Relaxed structures from a DFT study of S substituting for Si at the (113) twin boundary in C54 TiSi2

They can include metastable forms and reference structures, such as a clean host or a free molecule. Learned potentials proposed many of the starting structures, and made any amorphous part.

A slab (1 S, 95 Si and 48 Ti atoms), relaxed in r2SCAN with the first 20 atoms held:
144
Lattice="9.5151 0 0 3.6002 7.5218 0 0 0 40.75" pbc="T T F"
Si 5.832 3.123 18.405
Si 10.589 3.123 18.405
Si 4.633 6.003 18.535
Si 9.391 6.003 18.535
Ti 3.577 1.875 18.972
Ti 8.335 1.875 18.972
Si 1.158 0.936 19.682
Si 5.915 0.936 19.682
Ti 2.395 4.929 19.682
Ti 7.152 4.929 19.682
Si 4.847 6.037 20.796
Si 9.605 6.037 20.796
Si 2.337 2.722 20.983
Si 7.095 2.722 20.983
Si 7.171 7.128 21.169
Si 11.928 7.128 21.169
Ti 4.743 3.61 21.492
Ti 9.501 3.61 21.492
Ti 1.103 0.764 22.145
Ti 5.861 0.764 22.145
Si 3.619 1.437 6.501
Si 8.377 1.437 6.501
Si 5.987 4.774 6.723
Si 10.744 4.774 6.723
Si 1.206 0.368 7.071
Si 5.964 0.368 7.071
Ti 3.626 3.853 7.304
Ti 8.383 3.853 7.304
Si 5.995 2.652 7.944
Si 10.752 2.652 7.944
Ti 7.216 6.765 7.854
Ti 11.974 6.765 7.854
Si 4.798 5.711 8.593
Si 9.556 5.711 8.593
Si 3.583 1.589 8.893
Si 8.34 1.589 8.893
Si 2.404 4.487 9.411
Si 7.162 4.487 9.411
Ti 1.212 0.486 9.662
Ti 5.97 0.486 9.662
Ti 4.812 3.352 10.214
Ti 9.569 3.352 10.214
Si 7.216 6.82 10.404
Si 11.974 6.82 10.404
Si 2.438 2.229 11.027
Si 7.195 2.229 11.027
Si 4.76 5.723 11.157
Si 9.518 5.723 11.157
Si 4.736 1.112 11.78
Si 9.494 1.112 11.78
Ti 2.407 4.582 11.96
Ti 7.164 4.583 11.96
Ti 5.988 7.487 12.543
Ti 10.745 7.487 12.543
Si 4.803 3.428 12.766
Si 9.56 3.428 12.766
Si 3.641 6.334 13.338
Si 8.398 6.334 13.338
Si 2.361 2.324 13.534
Si 7.119 2.324 13.534
Si 5.946 5.223 14.091
Si 10.703 5.223 14.09
Ti 4.767 1.169 14.316
Ti 9.525 1.169 14.316
Ti 3.588 4.081 14.92
Ti 8.346 4.081 14.92
Si 2.418 0.014 15.095
Si 7.175 0.014 15.095
Si 5.989 2.917 15.717
Si 10.747 2.917 15.717
Si 8.317 6.45 15.858
Si 3.559 6.45 15.858
Si 3.535 1.816 16.439
Si 8.293 1.816 16.439
Ti 5.987 5.264 16.628
Ti 10.745 5.264 16.628
Ti 1.188 0.714 17.243
Ti 5.945 0.714 17.243
Si 3.605 4.074 17.487
Si 8.362 4.074 17.487
Si 7.144 7.067 18.029
Si 11.901 7.067 18.029
Si 2.358 4.873 22.316
Si 7.117 4.874 22.312
Si 3.53 1.904 22.949
Si 8.289 1.901 22.945
Si 4.795 5.929 23.192
Si 9.558 5.928 23.194
Si 5.937 3.079 23.687
Si 10.693 3.079 23.693
Ti 7.149 7.06 23.849
Ti 11.906 7.059 23.851
Ti 3.536 4.167 24.492
Ti 8.295 4.169 24.486
Si 1.138 0.721 24.68
Si 5.891 0.724 24.68
Si 5.939 5.325 25.291
Si 10.689 5.324 25.308
Si 3.593 1.813 25.461
Si 8.344 1.818 25.453
Si 3.606 6.431 26.024
Si 8.361 6.44 26.027
Ti 5.941 2.959 26.23
Ti 10.704 2.955 26.244
Ti 2.357 0.068 26.825
Ti 7.111 0.062 26.817
Si 3.525 4.116 27.03
Si 8.309 4.12 27.018
Si 4.702 1.22 27.639
Si 9.474 1.199 27.607
Si 5.954 5.242 27.761
Si 10.742 5.228 27.802
Si 7.175 2.309 28.345
Si 2.409 2.306 28.413
Ti 3.587 6.37 28.575
Ti 8.347 6.389 28.576
Ti 4.773 3.46 29.134
Ti 9.519 3.468 29.162
Si 7.08 0.006 29.368
Si 5.965 7.513 29.395
Si 7.113 4.619 29.839
Si 2.366 4.588 29.97
Si 9.558 1.099 30.121
Si 4.808 1.09 30.225
Si 4.782 5.705 30.707
Si 9.538 5.767 30.75
Ti 7.167 2.276 30.882
Ti 2.412 2.244 31
Ti 11.912 6.869 31.475
Si 4.86 3.384 31.628
Ti 7.107 6.909 31.621
Si 9.515 3.374 31.708
Si 7.301 4.484 32.197
Si 1.032 0.446 32.301
Si 6.061 0.513 32.439
Si 2.372 4.555 32.446
Si 8.391 1.534 33.075
Ti 4.732 5.557 33.197
Ti 9.508 5.588 33.352
Si 3.688 2.879 33.61
Ti 6.232 2.899 33.743
Ti 10.655 2.805 33.838
Si 7.025 5.641 34.135
S 10.085 4.451 35.308

A slab (1 S, 95 Si and 48 Ti atoms), relaxed in r2SCAN with the first 20 atoms held:
144
Lattice="9.5151 0 0 3.6002 7.5218 0 0 0 40.75" pbc="T T F"
Si 5.832 3.123 18.405
Si 10.589 3.123 18.405
Si 4.633 6.003 18.535
Si 9.391 6.003 18.535
Ti 3.577 1.875 18.972
Ti 8.335 1.875 18.972
Si 1.158 0.936 19.682
Si 5.915 0.936 19.682
Ti 2.395 4.929 19.682
Ti 7.152 4.929 19.682
Si 4.847 6.037 20.796
Si 9.605 6.037 20.796
Si 2.337 2.722 20.983
Si 7.095 2.722 20.983
Si 7.171 7.128 21.169
Si 11.928 7.128 21.169
Ti 4.743 3.61 21.492
Ti 9.501 3.61 21.492
Ti 1.103 0.764 22.145
Ti 5.861 0.764 22.145
Si 3.61 1.438 6.501
Si 8.367 1.438 6.502
Si 5.986 4.774 6.723
Si 10.745 4.774 6.723
Si 1.202 0.368 7.07
Si 5.959 0.368 7.07
Ti 3.626 3.853 7.304
Ti 8.383 3.853 7.304
Si 5.995 2.652 7.944
Si 10.752 2.652 7.944
Ti 7.216 6.765 7.853
Ti 11.974 6.765 7.853
Si 4.798 5.711 8.592
Si 9.555 5.712 8.592
Si 3.582 1.588 8.894
Si 8.34 1.589 8.894
Si 2.404 4.487 9.41
Si 7.161 4.487 9.41
Ti 1.212 0.486 9.661
Ti 5.969 0.486 9.661
Ti 4.811 3.353 10.214
Ti 9.569 3.353 10.214
Si 7.216 6.82 10.404
Si 11.973 6.82 10.404
Si 2.437 2.229 11.026
Si 7.195 2.229 11.026
Si 4.76 5.723 11.156
Si 9.517 5.723 11.156
Si 4.736 1.112 11.779
Si 9.493 1.112 11.779
Ti 2.406 4.583 11.959
Ti 7.163 4.583 11.959
Ti 5.987 7.487 12.543
Ti 10.745 7.487 12.543
Si 4.802 3.428 12.766
Si 9.56 3.428 12.765
Si 3.64 6.334 13.337
Si 8.398 6.334 13.337
Si 2.361 2.324 13.533
Si 7.118 2.324 13.533
Si 5.945 5.223 14.09
Si 10.703 5.223 14.09
Ti 4.767 1.169 14.316
Ti 9.524 1.169 14.316
Ti 3.588 4.081 14.92
Ti 8.345 4.081 14.92
Si 2.417 0.014 15.095
Si 7.175 0.014 15.095
Si 5.989 2.917 15.717
Si 10.746 2.917 15.717
Si 8.316 6.45 15.858
Si 3.559 6.45 15.858
Si 3.534 1.816 16.439
Si 8.292 1.816 16.439
Ti 5.987 5.264 16.628
Ti 10.744 5.264 16.627
Ti 1.187 0.714 17.243
Ti 5.945 0.714 17.244
Si 3.605 4.074 17.487
Si 8.362 4.074 17.487
Si 7.143 7.067 18.029
Si 11.902 7.067 18.029
Si 2.36 4.875 22.311
Si 7.116 4.873 22.316
Si 3.533 1.901 22.945
Si 8.289 1.902 22.947
Si 4.801 5.929 23.193
Si 9.559 5.928 23.195
Si 5.936 3.075 23.696
Si 10.695 3.083 23.684
Ti 11.907 7.059 23.85
Ti 7.149 7.057 23.851
Ti 3.536 4.17 24.481
Ti 8.298 4.166 24.493
Si 1.132 0.725 24.676
Si 5.896 0.719 24.682
Si 5.934 5.319 25.301
Si 10.696 5.333 25.314
Si 3.58 1.823 25.446
Si 8.343 1.813 25.459
Si 3.6 6.439 26.024
Si 8.369 6.429 26.027
Ti 10.694 2.961 26.223
Ti 5.948 2.953 26.252
Ti 2.355 0.06 26.808
Ti 7.114 0.068 26.831
Si 3.537 4.126 27.015
Si 8.291 4.118 27.036
Si 4.72 1.192 27.587
Si 9.463 1.212 27.62
Si 5.975 5.226 27.783
Si 10.756 5.234 27.816
Si 2.407 2.317 28.327
Si 7.166 2.311 28.431
Ti 3.583 6.376 28.573
Ti 8.357 6.375 28.579
Ti 4.74 3.483 29.155
Ti 9.517 3.472 29.155
Si 7.143 0.004 29.41
Si 5.94 7.488 29.364
Si 7.089 4.6 29.938
Si 2.36 4.633 30.015
Si 4.748 1.108 30.065
Si 9.561 1.088 30.15
Si 4.767 5.706 30.719
Si 9.589 5.784 30.73
Ti 2.381 2.24 30.813
Ti 7.243 2.244 31.057
Ti 7.145 6.858 31.559
Si 4.519 3.46 31.71
Si 9.628 3.552 31.686
Ti 11.929 6.937 31.683
Si 5.682 0.556 32.198
Si 1.316 0.447 32.261
Si 7.297 4.418 32.354
Si 3.665 1.495 33.1
Ti 4.759 5.622 33.229
Si 9.151 1.788 33.252
Ti 2.015 3.299 33.288
Ti 9.567 5.763 33.269
Ti 5.8 2.966 33.792
Si 7.173 0.8 33.925
S 11.956 5.546 33.929
Si 7.105 5.601 34.291

A slab (96 Si and 48 Ti atoms), relaxed in r2SCAN with the first 20 atoms held:
144
Lattice="9.5151 0 0 3.6002 7.5218 0 0 0 40.75" pbc="T T F"
Si 5.832 3.123 18.405
Si 10.589 3.123 18.405
Si 4.633 6.003 18.535
Si 9.391 6.003 18.535
Ti 3.577 1.875 18.972
Ti 8.335 1.875 18.972
Si 1.158 0.936 19.682
Si 5.915 0.936 19.682
Ti 2.395 4.929 19.682
Ti 7.152 4.929 19.682
Si 4.847 6.037 20.796
Si 9.605 6.037 20.796
Si 2.337 2.722 20.983
Si 7.095 2.722 20.983
Si 7.171 7.128 21.169
Si 11.928 7.128 21.169
Ti 4.743 3.61 21.492
Ti 9.501 3.61 21.492
Ti 1.103 0.764 22.145
Ti 5.861 0.764 22.145
Si 3.634 1.436 6.5
Si 8.39 1.436 6.5
Si 5.988 4.774 6.723
Si 10.745 4.773 6.723
Si 1.212 0.367 7.071
Si 5.97 0.368 7.071
Ti 3.627 3.852 7.303
Ti 8.385 3.852 7.303
Si 5.995 2.651 7.944
Si 10.753 2.651 7.944
Ti 7.217 6.765 7.853
Ti 11.975 6.764 7.853
Si 4.799 5.71 8.592
Si 9.557 5.71 8.592
Si 3.583 1.589 8.892
Si 8.341 1.589 8.892
Si 2.406 4.487 9.41
Si 7.163 4.487 9.41
Ti 1.214 0.486 9.661
Ti 5.971 0.486 9.661
Ti 4.813 3.352 10.214
Ti 9.57 3.352 10.214
Si 7.218 6.82 10.403
Si 11.975 6.82 10.403
Si 2.439 2.229 11.026
Si 7.197 2.229 11.026
Si 4.761 5.723 11.156
Si 9.519 5.723 11.156
Si 4.737 1.112 11.779
Si 9.495 1.112 11.779
Ti 2.407 4.583 11.959
Ti 7.165 4.582 11.959
Ti 5.989 7.487 12.543
Ti 10.746 7.486 12.543
Si 4.803 3.428 12.766
Si 9.561 3.428 12.766
Si 3.641 6.334 13.337
Si 8.399 6.334 13.337
Si 2.362 2.324 13.533
Si 7.119 2.324 13.533
Si 5.946 5.223 14.09
Si 10.704 5.223 14.09
Ti 4.768 1.169 14.316
Ti 9.525 1.169 14.316
Ti 3.589 4.081 14.92
Ti 8.346 4.081 14.92
Si 2.418 0.014 15.095
Si 7.176 0.014 15.095
Si 5.989 2.917 15.717
Si 10.747 2.917 15.717
Si 3.559 6.45 15.858
Si 8.317 6.45 15.858
Si 3.535 1.816 16.439
Si 8.293 1.816 16.439
Ti 5.987 5.265 16.627
Ti 10.745 5.264 16.628
Ti 1.188 0.714 17.243
Ti 5.945 0.714 17.244
Si 3.605 4.074 17.487
Si 8.361 4.074 17.487
Si 7.143 7.067 18.028
Si 11.901 7.067 18.029
Si 2.358 4.874 22.313
Si 7.118 4.873 22.315
Si 3.533 1.901 22.944
Si 8.288 1.902 22.948
Si 4.798 5.929 23.191
Si 9.56 5.926 23.198
Si 5.937 3.075 23.691
Si 10.693 3.083 23.689
Ti 7.148 7.059 23.849
Ti 11.905 7.059 23.85
Ti 3.535 4.17 24.485
Ti 8.296 4.164 24.495
Si 1.131 0.723 24.676
Si 5.895 0.72 24.683
Si 5.937 5.324 25.293
Si 10.695 5.33 25.322
Si 3.577 1.822 25.447
Si 8.341 1.811 25.462
Si 3.603 6.439 26.025
Si 8.364 6.431 26.023
Ti 5.943 2.962 26.236
Ti 10.695 2.959 26.234
Ti 2.355 0.063 26.81
Ti 7.112 0.054 26.834
Si 3.525 4.129 27.017
Si 8.304 4.12 27.041
Si 4.712 1.202 27.589
Si 9.468 1.202 27.617
Si 5.965 5.237 27.773
Si 10.763 5.214 27.842
Si 2.395 2.328 28.355
Si 7.174 2.304 28.37
Ti 3.582 6.365 28.579
Ti 8.345 6.388 28.564
Ti 4.767 3.468 29.13
Ti 9.513 3.458 29.198
Si 5.936 7.498 29.373
Si 10.704 7.513 29.41
Si 7.113 4.639 29.895
Si 4.772 1.081 30.077
Si 2.365 4.641 30.11
Si 9.521 1.076 30.153
Si 9.535 5.76 30.73
Si 4.698 5.743 30.767
Ti 2.432 2.205 30.85
Ti 7.134 2.292 30.909
Ti 7.106 6.933 31.62
Si 4.792 3.437 31.651
Ti 11.857 6.857 31.663
Si 9.773 3.507 31.823
Si 1.146 0.419 32.267
Si 5.71 0.592 32.318
Si 7.359 4.458 32.282
Ti 2.575 4.064 32.836
Si 8.666 1.629 32.868
Si 3.688 1.762 33.12
Ti 4.855 5.643 33.308
Ti 9.549 5.725 33.285
Ti 6.038 2.855 33.742
Si 7.204 0.431 34.232
Si 7.166 5.503 34.3
Si 11.973 5.974 34.352

A slab (1 S, 95 Si and 48 Ti atoms), relaxed in r2SCAN with the first 20 atoms held:
144
Lattice="9.5151 0 0 3.6002 7.5218 0 0 0 40.75" pbc="T T F"
Si 5.832 3.123 18.405
Si 10.589 3.123 18.405
Si 4.633 6.003 18.535
Si 9.391 6.003 18.535
Ti 3.577 1.875 18.972
Ti 8.335 1.875 18.972
Si 1.158 0.936 19.682
Si 5.915 0.936 19.682
Ti 2.395 4.929 19.682
Ti 7.152 4.929 19.682
Si 4.847 6.037 20.796
Si 9.605 6.037 20.796
Si 2.337 2.722 20.983
Si 7.095 2.722 20.983
Si 7.171 7.128 21.169
Si 11.928 7.128 21.169
Ti 4.743 3.61 21.492
Ti 9.501 3.61 21.492
Ti 1.103 0.764 22.145
Ti 5.861 0.764 22.145
Si 3.625 1.437 6.501
Si 8.38 1.437 6.501
Si 5.987 4.774 6.723
Si 10.745 4.774 6.723
Si 1.208 0.369 7.071
Si 5.966 0.368 7.069
Ti 3.627 3.853 7.303
Ti 8.384 3.853 7.303
Si 5.995 2.652 7.943
Si 10.753 2.652 7.944
Ti 7.217 6.765 7.853
Ti 11.974 6.765 7.853
Si 4.799 5.711 8.593
Si 9.556 5.711 8.592
Si 3.583 1.589 8.893
Si 8.341 1.589 8.893
Si 2.405 4.487 9.41
Si 7.163 4.487 9.41
Ti 1.213 0.486 9.661
Ti 5.971 0.486 9.661
Ti 4.812 3.353 10.214
Ti 9.57 3.353 10.214
Si 7.217 6.82 10.403
Si 11.974 6.82 10.403
Si 2.438 2.23 11.026
Si 7.196 2.23 11.026
Si 4.761 5.723 11.156
Si 9.518 5.723 11.156
Si 4.737 1.112 11.779
Si 9.494 1.112 11.779
Ti 2.407 4.583 11.959
Ti 7.165 4.583 11.959
Ti 5.988 7.487 12.543
Ti 10.746 7.487 12.543
Si 4.803 3.429 12.766
Si 9.561 3.429 12.766
Si 3.641 6.334 13.337
Si 8.399 6.334 13.337
Si 2.362 2.324 13.533
Si 7.119 2.324 13.533
Si 5.946 5.223 14.09
Si 10.703 5.223 14.09
Ti 4.768 1.169 14.316
Ti 9.525 1.169 14.316
Ti 3.588 4.081 14.92
Ti 8.346 4.081 14.92
Si 2.418 0.014 15.095
Si 7.175 0.014 15.095
Si 5.989 2.917 15.717
Si 10.747 2.918 15.717
Si 3.559 6.45 15.858
Si 8.317 6.45 15.858
Si 3.535 1.816 16.439
Si 8.293 1.816 16.439
Ti 5.987 5.264 16.628
Ti 10.744 5.265 16.627
Ti 1.188 0.714 17.243
Ti 5.945 0.714 17.243
Si 3.605 4.074 17.487
Si 8.362 4.074 17.487
Si 7.144 7.067 18.029
Si 11.901 7.067 18.028
Si 2.359 4.873 22.314
Si 7.116 4.874 22.313
Si 3.53 1.904 22.948
Si 8.289 1.902 22.945
Si 4.796 5.93 23.192
Si 9.556 5.929 23.194
Si 5.937 3.077 23.688
Si 10.694 3.079 23.691
Ti 7.148 7.059 23.848
Ti 11.906 7.059 23.85
Ti 3.537 4.168 24.487
Ti 8.295 4.169 24.488
Si 1.137 0.722 24.681
Si 5.89 0.723 24.68
Si 5.935 5.323 25.292
Si 10.691 5.325 25.305
Si 3.588 1.817 25.459
Si 8.344 1.818 25.454
Si 3.602 6.435 26.026
Si 8.36 6.439 26.026
Ti 5.944 2.957 26.235
Ti 10.7 2.958 26.241
Ti 2.355 0.067 26.827
Ti 7.11 0.068 26.821
Si 3.529 4.117 27.025
Si 8.302 4.119 27.019
Si 4.703 1.217 27.624
Si 9.468 1.203 27.615
Si 5.961 5.235 27.765
Si 10.744 5.234 27.794
Si 2.405 2.311 28.396
Si 7.168 2.309 28.376
Ti 3.595 6.37 28.571
Ti 8.344 6.386 28.574
Ti 4.762 3.471 29.148
Ti 9.519 3.473 29.149
Si 5.961 7.506 29.398
Si 10.685 7.519 29.364
Si 2.377 4.59 29.932
Si 7.086 4.626 29.874
Si 9.567 1.092 30.122
Si 4.783 1.1 30.19
Si 4.771 5.728 30.74
Si 9.537 5.752 30.73
Ti 7.181 2.247 30.944
Ti 2.418 2.254 30.964
Ti 11.891 6.884 31.523
Si 4.888 3.427 31.639
Ti 7.128 6.866 31.6
Si 9.561 3.364 31.663
Si 7.426 4.44 32.219
Si 1.134 0.512 32.274
Si 5.832 0.591 32.341
Si 2.331 4.481 32.406
Si 8.447 1.459 33.247
Ti 4.607 5.659 33.256
Ti 9.605 5.776 33.258
Si 3.69 2.865 33.602
Ti 10.693 2.682 33.698
Ti 6.231 2.91 33.737
S 11.809 6.763 34.019
Si 7.054 5.553 34.152

A slab (1 S, 95 Si and 48 Ti atoms), relaxed in r2SCAN with the first 20 atoms held:
144
Lattice="9.5151 0 0 3.6002 7.5218 0 0 0 40.75" pbc="T T F"
Si 5.832 3.123 18.405
Si 10.589 3.123 18.405
Si 4.633 6.003 18.535
Si 9.391 6.003 18.535
Ti 3.577 1.875 18.972
Ti 8.335 1.875 18.972
Si 1.158 0.936 19.682
Si 5.915 0.936 19.682
Ti 2.395 4.929 19.682
Ti 7.152 4.929 19.682
Si 4.847 6.037 20.796
Si 9.605 6.037 20.796
Si 2.337 2.722 20.983
Si 7.095 2.722 20.983
Si 7.171 7.128 21.169
Si 11.928 7.128 21.169
Ti 4.743 3.61 21.492
Ti 9.501 3.61 21.492
Ti 1.103 0.764 22.145
Ti 5.861 0.764 22.145
Si 3.437 1.466 6.54
Si 8.202 1.459 6.51
S 10.906 4.917 6.499
Si 6.044 4.73 6.799
Si 5.875 0.404 7.034
Si 1.119 0.323 7.099
Ti 3.517 3.889 7.302
Ti 8.505 3.858 7.302
Ti 11.924 6.721 7.824
Si 5.981 2.622 7.936
Ti 7.229 6.769 7.853
Si 1.248 2.597 8.034
Si 4.758 5.71 8.583
Si 9.55 5.672 8.675
Si 3.595 1.573 8.922
Si 8.359 1.563 8.902
Si 7.151 4.478 9.377
Si 2.411 4.465 9.477
Ti 5.978 0.473 9.646
Ti 1.223 0.456 9.683
Ti 4.827 3.349 10.207
Ti 9.556 3.375 10.192
Si 7.224 6.799 10.396
Si 11.988 6.811 10.414
Si 2.431 2.236 11.02
Si 7.195 2.218 11.028
Si 4.77 5.721 11.155
Si 9.517 5.72 11.198
Si 4.745 1.098 11.771
Si 9.496 1.113 11.778
Ti 2.416 4.581 11.985
Ti 7.16 4.576 11.95
Ti 5.992 7.484 12.542
Ti 10.751 7.489 12.553
Si 4.807 3.42 12.762
Si 9.568 3.43 12.765
Si 3.65 6.339 13.34
Si 8.394 6.327 13.343
Si 2.359 2.323 13.537
Si 7.122 2.325 13.535
Si 5.948 5.217 14.087
Si 10.701 5.225 14.1
Ti 4.767 1.165 14.308
Ti 9.525 1.172 14.314
Ti 3.589 4.081 14.915
Ti 8.349 4.08 14.922
Si 2.417 0.011 15.092
Si 7.176 0.013 15.099
Si 5.99 2.915 15.716
Si 10.749 2.917 15.719
Si 3.558 6.45 15.859
Si 8.318 6.448 15.864
Si 3.536 1.814 16.437
Si 8.294 1.816 16.44
Ti 5.987 5.263 16.627
Ti 10.746 5.264 16.632
Ti 1.189 0.713 17.243
Ti 5.947 0.714 17.245
Si 3.607 4.073 17.487
Si 8.363 4.074 17.487
Si 7.143 7.067 18.025
Si 11.902 7.067 18.031
Si 2.359 4.873 22.313
Si 7.116 4.873 22.313
Si 3.53 1.902 22.947
Si 8.288 1.902 22.947
Si 4.797 5.929 23.193
Si 9.554 5.928 23.192
Si 5.937 3.076 23.69
Si 10.695 3.076 23.69
Ti 7.148 7.059 23.85
Ti 11.906 7.059 23.85
Ti 3.536 4.167 24.488
Ti 8.294 4.167 24.487
Si 1.134 0.722 24.681
Si 5.892 0.722 24.682
Si 5.935 5.321 25.295
Si 10.692 5.321 25.295
Si 3.589 1.814 25.456
Si 8.347 1.814 25.456
Si 3.601 6.433 26.025
Si 8.359 6.433 26.025
Ti 5.944 2.954 26.239
Ti 10.701 2.954 26.239
Ti 2.353 0.063 26.827
Ti 7.11 0.063 26.827
Si 3.536 4.113 27.023
Si 8.294 4.112 27.023
Si 4.708 1.21 27.62
Si 9.465 1.21 27.62
Si 5.955 5.232 27.771
Si 10.713 5.232 27.771
Si 2.408 2.305 28.387
Si 7.165 2.305 28.387
Ti 3.583 6.38 28.567
Ti 8.34 6.38 28.567
Ti 4.759 3.462 29.155
Ti 9.517 3.462 29.155
Si 5.945 7.504 29.391
Si 10.702 7.504 29.391
Si 2.342 4.603 29.873
Si 7.1 4.603 29.873
Si 4.791 1.081 30.144
Si 9.549 1.081 30.144
Si 4.755 5.742 30.722
Si 9.513 5.742 30.722
Ti 2.424 2.243 30.959
Ti 7.181 2.243 30.959
Ti 7.083 6.908 31.614
Ti 11.84 6.908 31.614
Si 4.833 3.433 31.695
Si 9.591 3.433 31.695
Si 2.538 4.46 32.239
Si 7.295 4.46 32.239
Si 1.027 0.501 32.331
Si 5.784 0.501 32.331
Si 3.872 1.882 33.248
Si 8.63 1.881 33.248
Ti 4.717 5.643 33.245
Ti 9.475 5.643 33.245
Ti 1.468 2.779 33.714
Ti 6.226 2.778 33.714
Si 7.045 5.503 34.253
Si 11.803 5.504 34.253

A slab (1 S, 95 Si and 48 Ti atoms), relaxed in r2SCAN with the first 20 atoms held:
144
Lattice="9.5151 0 0 3.6002 7.5218 0 0 0 40.75" pbc="T T F"
Si 5.832 3.123 18.405
Si 10.589 3.123 18.405
Si 4.633 6.003 18.535
Si 9.391 6.003 18.535
Ti 3.577 1.875 18.972
Ti 8.335 1.875 18.972
Si 1.158 0.936 19.682
Si 5.915 0.936 19.682
Ti 2.395 4.929 19.682
Ti 7.152 4.929 19.682
Si 4.847 6.037 20.796
Si 9.605 6.037 20.796
Si 2.337 2.722 20.983
Si 7.095 2.722 20.983
Si 7.171 7.128 21.169
Si 11.928 7.128 21.169
Ti 4.743 3.61 21.492
Ti 9.501 3.61 21.492
Ti 1.103 0.764 22.145
Ti 5.861 0.764 22.145
Si 3.584 1.406 6.512
Si 8.044 1.481 6.543
Si 6.007 4.757 6.724
Si 1.198 0.223 7.094
Si 5.902 0.319 7.113
Ti 3.671 3.793 7.311
Ti 8.393 3.842 7.346
Si 6.014 2.637 7.935
Ti 7.249 6.741 7.86
Ti 11.971 6.801 7.887
Si 10.768 2.633 7.968
Si 4.788 5.675 8.597
Si 9.645 5.7 8.57
Si 3.563 1.574 8.903
Si 8.373 1.576 8.927
Si 2.343 4.507 9.32
Si 7.173 4.495 9.43
Ti 1.208 0.477 9.654
Ti 5.963 0.489 9.689
Ti 4.817 3.347 10.202
Ti 9.568 3.368 10.205
Si 7.215 6.814 10.416
Si 11.982 6.815 10.418
Si 2.427 2.228 11.017
Si 7.193 2.234 11.03
Si 9.512 5.739 11.141
Si 4.766 5.722 11.154
Si 4.729 1.111 11.79
Si 9.498 1.106 11.777
Ti 2.4 4.582 11.93
Ti 7.165 4.583 11.969
Ti 5.982 7.486 12.552
Ti 10.741 7.492 12.55
Si 4.803 3.432 12.76
Si 9.559 3.431 12.761
Si 3.636 6.329 13.336
Si 8.401 6.333 13.34
Si 2.362 2.329 13.529
Si 7.12 2.328 13.537
Si 5.945 5.225 14.095
Si 10.707 5.22 14.083
Ti 4.766 1.171 14.317
Ti 9.525 1.17 14.311
Ti 3.589 4.08 14.918
Ti 8.348 4.081 14.919
Si 2.417 0.014 15.097
Si 7.174 0.011 15.096
Si 5.99 2.918 15.72
Si 10.748 2.917 15.714
Si 3.558 6.449 15.857
Si 8.316 6.449 15.859
Si 3.534 1.818 16.44
Si 8.293 1.815 16.438
Ti 5.986 5.265 16.631
Ti 10.745 5.264 16.626
Ti 1.187 0.714 17.243
Ti 5.945 0.714 17.244
Si 3.604 4.074 17.487
Si 8.362 4.074 17.487
Si 7.143 7.068 18.027
Si 11.9 7.066 18.029
Si 2.359 4.873 22.313
Si 7.117 4.873 22.314
Si 3.53 1.903 22.946
Si 8.288 1.902 22.947
Si 4.796 5.929 23.192
Si 9.555 5.928 23.193
Si 5.938 3.076 23.69
Si 10.695 3.077 23.69
Ti 7.149 7.059 23.85
Ti 11.906 7.058 23.851
Ti 3.536 4.167 24.487
Ti 8.295 4.166 24.488
Si 1.134 0.722 24.681
Si 5.893 0.722 24.682
Si 5.936 5.321 25.292
Si 10.693 5.322 25.297
Si 3.589 1.814 25.454
Si 8.347 1.812 25.456
Si 3.601 6.434 26.026
Si 8.36 6.433 26.025
Ti 5.944 2.955 26.238
Ti 10.7 2.954 26.237
Ti 2.353 0.064 26.824
Ti 7.111 0.062 26.829
Si 3.534 4.114 27.021
Si 8.297 4.113 27.024
Si 4.709 1.211 27.619
Si 9.467 1.21 27.622
Si 5.953 5.233 27.767
Si 10.715 5.23 27.777
Si 2.409 2.307 28.38
Si 7.166 2.306 28.385
Ti 3.581 6.378 28.57
Ti 8.341 6.381 28.567
Ti 4.757 3.462 29.148
Ti 9.52 3.461 29.16
Si 5.949 7.513 29.383
Si 10.699 7.507 29.395
Si 2.346 4.599 29.887
Si 7.098 4.604 29.864
Si 4.796 1.079 30.145
Si 9.549 1.079 30.151
Si 4.764 5.747 30.713
Si 9.508 5.748 30.727
Ti 2.432 2.238 30.95
Ti 7.174 2.247 30.955
Ti 7.074 6.924 31.615
Ti 11.821 6.912 31.632
Si 4.844 3.43 31.675
Si 9.595 3.422 31.699
Si 7.321 4.475 32.227
Si 1.029 0.499 32.338
Si 2.546 4.443 32.268
Si 5.758 0.522 32.354
Si 8.598 1.825 33.207
Ti 4.791 5.633 33.229
Si 3.833 1.989 33.273
Ti 9.51 5.612 33.262
Ti 6.227 2.799 33.706
Ti 1.389 2.845 33.781
Si 7.069 5.536 34.225
Si 11.981 5.731 34.212
S 10.441 4.658 35.338
